Relaxed structures: amorphous Sb26Ge20Se54

A learned potential made each cell by melting and quenching, and DFT then relaxed it at 0 K.

A cell of the glass, with its volume free (20 Ge, 26 Sb and 54 Se atoms), relaxed in r2SCAN+rVV10:
100
Lattice="14.3506 0 0 0 14.3506 0 0 0 14.3506" pbc="T T T"
Se 8.846 7.016 0.089
Sb 14.192 5.726 0.214
Se 5.695 10.004 0.155
Se 11.257 0.863 0.299
Sb 8.581 1.098 0.339
Se 2.524 3.439 0.268
Sb 8.252 9.781 0.714
Se 4.392 6.584 0.951
Se 1.788 9.109 0.991
Sb 5.166 13.582 0.971
Se 11.973 9.406 1.141
Ge 11.133 12.926 1.135
Ge 4.607 2.635 1.3
Sb 8.539 4.798 1.768
Se 11.557 4.866 1.874
Ge 5.697 4.828 2.042
Se 9.037 12.392 2.047
Sb 0.613 13.385 2.215
Se 0.001 2.334 2.43
Ge 2.84 7.576 2.567
Se 3.902 0.829 2.678
Ge 1.537 10.812 2.694
Se 8.191 2.018 2.773
Sb 11.78 2.315 2.867
Se 12.541 12.956 3.065
Ge 13.742 7.598 3.205
Se 3.759 11.318 3.514
Se 1.352 5.989 3.559
Se 6.439 8.623 3.894
Ge 9.162 14.261 4.026
Se 4.924 4.957 4.309
Se 0.668 9.473 4.477
Se 8.729 5.692 4.649
Sb 3.916 8.983 4.629
Ge 0.316 1.76 4.736
Sb 10.192 8.145 4.738
Se 6.95 13.428 4.702
Se 1.142 13.906 4.852
Ge 6.547 6.539 5.03
Se 12.38 6.873 5.236
Se 12.498 2.389 5.545
Se 11.257 10.827 5.703
Se 2.001 2.991 5.861
Sb 13.73 11.556 6.254
Sb 7.871 11.861 6.529
Sb 0.366 4.874 6.648
Se 4.35 0.155 6.731
Se 7.041 3.036 6.657
Sb 10.311 0.466 6.812
Se 9.166 8.301 7.112
Se 5.81 7.14 7.218
Se 10.33 4.674 7.294
Ge 6.287 1.058 7.704
Se 5.75 10.868 7.691
Ge 9.176 2.64 7.802
Se 13.983 9.325 7.922
Ge 11.1 9.564 7.864
Se 2.168 12.016 7.93
Se 13.164 13.35 8.077
Ge 4.371 12.714 8.274
Se 8.16 13.885 8.269
Se 13.855 3.173 8.524
Se 1.868 6.014 8.518
Sb 2.261 9.514 8.679
Sb 5.533 5.092 8.811
Ge 11.828 4.377 9.088
Se 10.038 11.276 9.313
Ge 12.305 11.939 9.812
Se 5.598 1.65 9.935
Se 12.485 6.503 9.903
Sb 8.16 5.471 10.062
Ge 13.369 9.609 10.345
Sb 8.623 2.634 10.501
Sb 0.48 4.968 10.515
Ge 4.935 13.783 10.54
Se 4.58 6.903 10.554
Se 1.191 13.586 10.624
Se 11.223 2.877 10.804
Se 2.765 3.284 10.854
Sb 7.552 9.058 10.956
Se 1.388 9.835 11.058
Se 11.705 13.654 11.466
Se 6.655 12.73 11.79
Sb 5.281 10.492 12.008
Ge 2.996 14.076 12.1
Ge 13.903 13.941 12.279
Sb 6.798 6.665 12.391
Sb 10.663 6.711 12.372
Sb 3.73 5.132 12.641
Se 1.575 6.627 12.623
Se 9.065 10.319 12.673
Ge 2.142 1.951 12.757
Se 14.133 1.832 13.053
Sb 12.989 8.12 13.481
Sb 11.728 4.256 13.561
Sb 11.85 11.231 13.55
Se 8.591 3.509 13.711
Se 5.598 1.4 13.834
Se 14.299 12.176 13.879
Se 3.17 12.572 13.944

A cell of the glass, with its volume free (20 Ge, 26 Sb and 54 Se atoms), relaxed in r2SCAN+rVV10:
100
Lattice="14.3975 0 0 0 14.3975 0 0 0 14.3975" pbc="T T T"
Se 2.423 2.271 0.123
Se 6.165 3.663 0.244
Se 3.875 6.443 0.154
Ge 13.798 11.365 0.685
Sb 14.186 13.995 0.711
Ge 5.93 7.38 0.823
Se 0.989 9.68 1.262
Se 13.137 2.472 1.393
Se 0.973 5.76 1.451
Se 5.753 9.637 1.552
Se 11.773 11.086 1.804
Se 9.575 8.607 1.856
Sb 9.014 6.112 2.225
Se 10.504 0.025 2.358
Ge 14.247 4.087 2.699
Se 6.954 1.321 2.796
Se 6.455 6.302 2.887
Sb 3.698 3.979 3.06
Sb 4.957 13.186 3.134
Se 0.023 13.764 3.284
Se 13.112 8.403 3.622
Ge 6.826 9.066 3.737
Sb 12.406 1.195 3.758
Se 2.598 7.837 3.94
Se 12.444 4.814 4.037
Ge 10.719 8.504 3.951
Se 1.485 2.995 4.087
Se 7.015 11.845 4.073
Se 3.188 11.49 4.33
Sb 8.876 0.289 4.371
Ge 5.434 2.287 4.415
Sb 12.759 11.407 4.422
Se 9.627 6.617 4.828
Ge 4.321 9.278 4.808
Se 10.04 2.586 4.852
Ge 3.329 5.822 4.99
Se 4.156 0.322 5.077
Sb 13.668 6.604 5.425
Se 10.431 10.383 5.352
Se 11.888 13.624 5.909
Se 5.459 6.281 5.979
Se 6.98 2.949 6.113
Ge 6.478 11.852 6.502
Se 0.395 11.249 6.591
Sb 14.287 14.379 6.722
Sb 3.808 12.139 6.939
Sb 1.769 4.974 7.031
Se 13.319 2.443 7.082
Se 3.365 9.524 7.169
Se 7.189 9.693 7.16
Sb 10.781 2.04 7.373
Ge 5.524 4.316 7.378
Se 3.539 3.057 7.461
Se 10.319 4.658 7.512
Se 7.717 13.539 7.523
Sb 12.609 8.006 7.827
Sb 9.967 12.04 8.147
Sb 9.719 7.584 8.223
Sb 4.944 7.752 8.503
Ge 14.137 11.518 8.814
Se 2.634 6.527 8.919
Se 6.794 5.153 9.205
Se 14.021 13.858 9.243
Se 13.342 6.118 9.482
Se 12.098 10.543 9.468
Sb 8.401 10.042 9.576
Ge 11.222 4.971 9.68
Se 10.526 13.869 9.924
Se 7.215 1.653 10.014
Se 1.492 10.411 10.015
Se 4.865 12.517 9.999
Sb 4.794 0.769 10.309
Se 10.876 2.874 10.722
Se 9.908 6.719 10.686
Ge 7.104 12.135 10.82
Ge 8.433 14.226 11.039
Se 3.81 3.945 11.406
Ge 5.676 5.489 11.415
Sb 5.215 8.209 11.377
Sb 12.109 8.606 11.97
Se 1.557 13.782 11.986
Se 1.061 7.19 12.148
Ge 1.213 11.399 12.145
Se 9.775 9.86 12.32
Se 13.923 4.007 12.53
Se 13.237 11.142 12.721
Sb 11.941 0.409 12.795
Se 5.232 0.49 12.868
Ge 7.613 4.642 12.868
Ge 3.125 8.089 12.976
Se 6.659 11.501 13.101
Ge 4.462 2.718 13.346
Sb 11.535 3.273 13.252
Sb 9.232 0.103 13.592
Ge 14.152 6.009 13.779
Se 7.832 6.967 13.864
Sb 2.867 10.524 14.118
Se 12.131 7.187 14.226
Sb 9.019 11.641 14.178
Sb 2.608 14.08 14.38

A cell of the glass, with its volume free (20 Ge, 26 Sb and 54 Se atoms), relaxed in r2SCAN+rVV10:
100
Lattice="14.2825 0 0 0 14.2825 0 0 0 14.2825" pbc="T T T"
Se 13.66 13.418 0.26
Se 4.208 8.815 0.379
Se 3.038 0.607 0.487
Sb 5.975 3.911 0.54
Sb 13.896 6.512 1.058
Sb 8.405 7.074 1.14
Se 12.235 9.381 1.35
Se 3.877 4.932 1.61
Ge 10.388 12.497 1.618
Ge 5.622 13.639 1.601
Sb 7.004 9.537 1.66
Sb 10.405 2.296 1.758
Se 2.031 11.498 1.929
Se 14.213 4.071 2.206
Se 1.352 7.662 2.607
Se 8.085 13.004 2.592
Se 5.893 1.548 2.877
Ge 8.232 1.089 2.998
Se 11.672 14.076 3.015
Se 10.66 5.306 3.158
Se 9.045 9.024 3.347
Ge 11.112 10.436 3.399
Sb 0.429 10.052 3.457
Se 6.776 6.005 3.68
Sb 5.413 8.237 3.744
Ge 12.765 4.624 3.988
Sb 1.393 0.537 4.055
Se 14.147 12.865 4.813
Se 3.475 13.518 5.009
Sb 7.066 10.376 5.063
Sb 9.032 6.351 5.177
Se 11.92 8.93 5.245
Se 8.92 1.36 5.261
Se 12.524 2.686 5.331
Se 2.091 9.914 5.449
Se 13.931 6.015 5.539
Sb 11.038 14.099 5.536
Se 3.783 4.248 5.745
Se 9.628 11.931 5.741
Se 7.709 4.459 6.484
Sb 2.724 6.461 6.531
Ge 1.509 12.134 6.534
Sb 1.462 2.21 6.584
Se 5.675 1.598 6.896
Se 8.208 8.891 6.91
Ge 3.545 0.591 7.025
Ge 10.612 10.025 7.117
Se 5.738 11.874 7.056
Sb 13.086 4.301 7.33
Se 4.86 7.784 7.321
Se 10.88 5.761 7.542
Sb 0.029 8.922 7.601
Sb 7.571 13.638 7.696
Se 13.295 11.346 7.783
Ge 4.898 3.776 7.918
Se 14.12 0.631 8.027
Se 10.415 1.99 8.206
Ge 9.284 4.11 8.207
Ge 6.994 10.163 8.917
Se 3.476 13.662 9.104
Se 2.888 3.178 9.325
Se 8.987 11.835 9.282
Sb 2.373 5.694 9.414
Sb 5.226 6.359 9.448
Se 1.802 9.78 9.447
Se 12.828 7.74 9.451
Ge 1.18 13.879 9.664
Ge 0.251 11.553 9.873
Se 6.818 0.498 10.009
Se 8.315 4.621 10.293
Se 8.268 8.233 10.39
Ge 11.002 2.047 10.512
Se 12.765 3.614 10.765
Sb 10.647 9.524 10.798
Se 11.77 14.112 10.981
Se 4.555 8.375 11.167
Se 5.956 11.497 11.423
Ge 14.048 8.517 11.482
Sb 8.037 13.066 11.527
Se 1.119 0.974 11.654
Se 13.171 10.951 11.706
Sb 8.847 2.675 11.958
Se 11.572 7.571 12.388
Sb 6.835 9.237 12.367
Sb 4.444 0.797 12.516
Se 2.555 11.814 12.487
Se 4.511 3.48 12.619
Se 9.616 10.65 13.069
Ge 12.324 0.619 13.196
Ge 4.15 6.786 13.217
Sb 12.961 3.274 13.305
Se 1.283 6.082 13.331
Se 6.825 6.102 13.428
Ge 1.445 13.679 13.422
Se 6.64 0.351 13.783
Sb 10.261 4.273 13.867
Se 10.144 0.363 14.193
Ge 2.323 3.882 14.235
Ge 10.412 8.668 14.248
Sb 1.877 9.872 14.233

A cell of the glass, with its volume free (20 Ge, 26 Sb and 54 Se atoms), relaxed in r2SCAN+rVV10:
100
Lattice="14.3848 0 0 0 14.3848 0 0 0 14.3848" pbc="T T T"
Sb 12.742 13.919 0.429
Sb 14.053 8.626 0.466
Sb 9.416 7.777 0.832
Se 9.869 5.214 0.951
Ge 11.625 11.664 1.445
Se 6.736 2.737 1.531
Se 6.28 6.342 1.579
Se 13.762 6.26 1.595
Se 3.669 9.009 1.664
Se 3.563 13.209 1.68
Se 9.32 11.868 2.212
Se 14.203 0.4 2.368
Se 10.467 1.36 2.405
Sb 2.249 10.964 2.504
Se 3.158 4.167 2.577
Se 12.973 10.061 2.556
Ge 5.519 4.402 2.697
Se 6.78 9.849 2.966
Ge 10.18 7.623 3.43
Ge 12.453 6.685 3.528
Sb 3.123 0.921 3.822
Ge 9.253 3.252 3.777
Sb 5.066 8.021 3.825
Se 5.662 0.552 3.873
Se 11.758 4.385 4.017
Sb 12.413 1.223 4.106
Sb 9.094 13.554 4.163
Se 1.585 7.977 4.42
Se 3.812 11.237 4.605
Ge 8.568 6.085 4.72
Se 10.41 9.544 4.941
Ge 8.006 9.874 4.976
Se 11.565 13.22 5.014
Ge 7.001 2.167 5.111
Se 5.874 4.365 5.095
Sb 2.995 4.865 5.181
Se 0.405 4.383 5.254
Ge 14.171 6.682 5.328
Ge 2.824 13.248 5.478
Se 0.454 13.131 5.587
Se 7.114 7.851 5.936
Se 9.935 2.366 6.075
Se 7.969 11.943 6.097
Se 2.736 2.3 6.245
Sb 3.318 8.815 6.242
Sb 11.777 4.136 6.683
Se 9.876 6.127 6.873
Ge 10.607 8.524 7.419
Se 13.243 7.035 7.484
Ge 11.079 13.999 7.49
Se 6.616 1.85 7.563
Se 0.889 9.968 7.585
Se 3.957 13.292 7.566
Ge 4.348 1.274 7.746
Se 2.924 6.46 7.788
Ge 0.289 12.26 7.784
Se 13.055 1.13 7.885
Ge 6.46 10.517 8.212
Se 12.319 11.848 8.151
Se 8.388 8.935 8.942
Sb 7.817 5.082 9.248
Sb 0.857 6.799 9.32
Se 9.924 3.236 9.373
Se 4.662 9.364 9.538
Se 0.711 4.195 9.694
Se 6.84 12.472 9.713
Se 3.447 1.523 9.921
Sb 10.143 10.517 10.141
Sb 1.561 10.002 10.198
Sb 0.998 12.93 10.235
Sb 11.965 1.063 10.258
Sb 3.853 4.069 10.38
Ge 12.593 12.455 10.636
Se 6.439 3.717 11.029
Sb 11.677 8.189 11.074
Se 9.012 6.173 11.309
Sb 7.631 1.167 11.401
Se 13.581 10.01 11.429
Ge 8.043 11.42 11.436
Ge 10.243 4.108 11.544
Se 13.988 1.396 11.84
Ge 4.895 9.204 11.876
Sb 4.137 12.762 12.17
Sb 0.166 3.934 12.263
Se 5.006 6.865 12.264
Se 12.184 5.039 12.468
Se 1.017 6.989 12.615
Se 3.376 3.71 12.918
Se 6.926 9.901 12.943
Se 3.085 10.395 12.895
Se 8.572 13.272 12.894
Se 9.394 2.385 13.014
Se 5.67 1.062 13.128
Se 10.917 10.83 13.691
Ge 11.573 8.509 13.781
Sb 3.075 6.184 13.904
Se 0.33 12.379 13.919
Sb 2.245 14.134 13.973
Sb 6.217 13.064 14.211
Sb 7.526 4.639 14.295

A cell of the glass, with its volume free (20 Ge, 26 Sb and 54 Se atoms), relaxed in r2SCAN+rVV10:
100
Lattice="14.3606 0 0 0 14.3606 0 0 0 14.3606" pbc="T T T"
Se 1.267 11.787 0.5
Sb 0.225 1.504 0.611
Se 9.127 14.339 0.803
Se 3.468 5.543 0.956
Sb 11.206 12.285 1.087
Se 13.023 10.077 1.255
Se 4.956 8.718 1.611
Ge 4.406 0.29 1.768
Se 7.101 5.407 1.761
Se 11.999 1.331 2.138
Se 4.521 2.717 2.329
Sb 8.013 9.138 2.281
Sb 0.398 13.466 2.263
Se 0.939 3.285 2.43
Se 10.937 6.91 2.45
Se 6.729 11.39 2.57
Ge 4.96 6.448 2.826
Sb 7.008 2.561 2.965
Se 1.547 8.33 3.001
Ge 11.805 9.024 2.993
Sb 12.88 3.463 3.33
Se 9.989 10.518 3.359
Se 2.597 14.078 3.504
Sb 8.195 13.047 4.035
Sb 3.928 11.557 4.143
Se 6.17 0.253 4.234
Sb 1.11 10.559 4.332
Ge 9.719 6.05 4.427
Sb 0.11 6.838 4.521
Se 7.696 7.717 4.603
Se 9.707 1.701 4.748
Se 6.774 3.942 5.208
Se 4.523 8.976 5.309
Se 11.896 12.863 5.274
Se 13.54 2.094 5.486
Sb 12.84 9.024 5.457
Ge 11.613 0.818 5.901
Sb 3.597 1.666 5.987
Ge 3.835 5.992 6.138
Se 2.28 3.917 6.258
Se 11.07 7.211 6.309
Ge 2.384 9.346 6.289
Se 7.538 11.885 6.332
Sb 9.132 9.175 6.432
Ge 8.415 2.734 6.48
Se 1.534 7.095 6.738
Sb 5.027 12.56 6.794
Se 1.857 0.262 7.329
Se 9.884 4.17 7.611
Ge 12.047 12.599 7.65
Ge 6.895 6.005 7.917
Se 7.337 1.308 8.042
Sb 5.245 9.752 8.016
Sb 5.158 2.858 8.101
Se 11.272 0.429 8.227
Se 14.263 12.006 8.249
Se 2.655 10.281 8.428
Se 4.498 6.695 8.472
Se 8.069 8.223 8.563
Se 10.868 10.793 8.7
Sb 0.695 4.105 8.846
Ge 1.758 1.679 9.25
Sb 13.315 9.788 9.263
Sb 9.03 3.443 10.038
Se 4 1.744 10.153
Se 6.937 4.924 10.152
Se 5.956 13.51 10.262
Sb 12.896 2.73 10.446
Sb 7.91 11.816 10.492
Se 10.691 5.428 10.67
Sb 1.885 7.626 10.75
Se 5.563 9.881 10.799
Sb 2.764 4.86 10.939
Se 0.304 0.866 10.96
Se 13.735 6.737 10.968
Se 2.332 12.572 11.173
Se 9.334 14.136 11.18
Ge 4.596 11.936 11.405
Ge 11.49 12.808 11.419
Se 13.717 10.436 11.755
Sb 10.595 8.752 12.07
Ge 13.591 4.569 12.22
Se 5.649 6.686 12.563
Ge 10.049 5.321 12.961
Se 1.395 4.343 13.103
Se 2.35 8.751 13.072
Ge 10.383 11.199 13.088
Ge 7.67 14.028 13.141
Sb 13.166 8.235 13.239
Se 7.946 11.429 13.151
Se 8.534 3.551 13.283
Ge 2.666 13.095 13.497
Se 9.02 7.362 13.575
Se 12.538 13.755 13.598
Se 4.835 12.163 13.76
Sb 5.848 4.499 14.032
Se 2.821 1.047 14.083
Ge 10.932 1.432 14.145
Se 12.185 5.162 14.126
Ge 4.086 7.506 14.113

A cell of the glass, with its volume free (20 Ge, 26 Sb and 54 Se atoms), relaxed in r2SCAN+rVV10:
100
Lattice="14.3426 0 0 0 14.3426 0 0 0 14.3426" pbc="T T T"
Sb 9.972 2.53 0.036
Se 11.973 11.69 0.109
Se 4.013 10.73 0.196
Sb 1.895 0.535 0.571
Sb 9.565 9.658 0.626
Ge 4.906 3.096 0.8
Se 0.958 12.413 1.249
Se 13.809 3.891 1.288
Se 0.898 8.967 1.396
Se 10.041 0.391 1.732
Se 4.389 0.513 1.678
Se 10.002 4.169 2.034
Se 7.614 8.586 2.066
Ge 12.966 12.8 2.201
Sb 2.666 6.317 2.318
Sb 2.63 10.624 2.427
Se 4.2 4.273 2.839
Sb 6.415 12.645 2.812
Sb 12.121 3.316 3.269
Se 4.32 8.133 3.254
Ge 7.616 10.401 3.599
Se 13.299 10.55 3.626
Se 9.858 11.302 3.607
Se 6.965 2.066 3.749
Sb 11.126 9.046 3.713
Sb 1.063 0.062 4.279
Sb 3.827 0.911 4.251
Se 7.876 5.824 4.418
Se 12.18 5.573 4.65
Sb 8.169 14.227 4.565
Se 0.807 3.377 5.172
Sb 4.739 12.643 5.182
Ge 7.909 3.655 5.262
Se 1.387 6.89 5.405
Se 1.325 12.03 5.423
Sb 3.301 8.659 5.703
Se 7.25 9.508 5.795
Se 9.998 2.613 5.906
Ge 13.215 11.464 6.017
Se 12.278 13.871 5.959
Sb 2.903 4.912 6.258
Se 11.082 8.78 6.293
Ge 11.209 4.566 6.574
Ge 7.271 6.613 6.734
Se 6.666 13.599 6.689
Sb 0.855 1.369 6.779
Sb 9.419 10.726 6.915
Se 4.587 7.044 7.22
Se 3.462 1.802 7.292
Se 6.66 3.988 7.276
Se 9.92 5.96 7.95
Se 12.975 3.66 7.962
Ge 13.919 7.829 7.956
Ge 0.945 12.173 8.033
Se 1.313 9.698 8.195
Ge 11.695 13.631 8.241
Se 3.411 12.463 8.569
Se 9.467 14.214 8.713
Ge 8.631 4.07 8.929
Sb 1.765 4.247 8.895
Sb 6.204 11.021 9.004
Se 11.809 11.447 9.024
Ge 3.779 0.353 9.135
Se 8.525 9.806 9.211
Se 13.22 0.465 9.775
Sb 6.325 0.951 9.776
Se 0.913 6.564 9.822
Se 12.165 8.385 9.768
Sb 11.807 2.654 10.114
Se 4.096 4.341 10.138
Se 7.435 5.909 10.174
Ge 9.545 12.334 10.44
Ge 12.849 5.978 10.731
Se 6.797 12.954 10.764
Se 2.193 0.979 10.916
Sb 4.551 7.658 10.931
Sb 1.796 9.534 11.203
Se 5.233 10.152 11.26
Ge 3.659 2.711 11.792
Se 13.707 3.426 11.812
Se 0.97 12.111 11.821
Sb 13.241 9.328 11.929
Ge 12.619 13.296 12.011
Sb 7.874 4.264 12.081
Se 10.182 0.066 12.271
Se 5.684 1.586 12.287
Se 10.421 4.853 12.452
Sb 3.096 13.315 12.673
Se 9.387 8.315 12.774
Se 13.329 6.954 13.059
Sb 6.033 7.771 13.344
Se 2.674 3.331 13.821
Ge 2.385 9.009 13.811
Se 13.544 0.437 13.872
Ge 12.673 2.667 13.912
Ge 10.826 6.706 14.074
Se 3.509 6.871 14.126
Se 8.211 11.724 14.113
Se 6.815 5.377 14.153
Ge 10.088 13.157 14.317
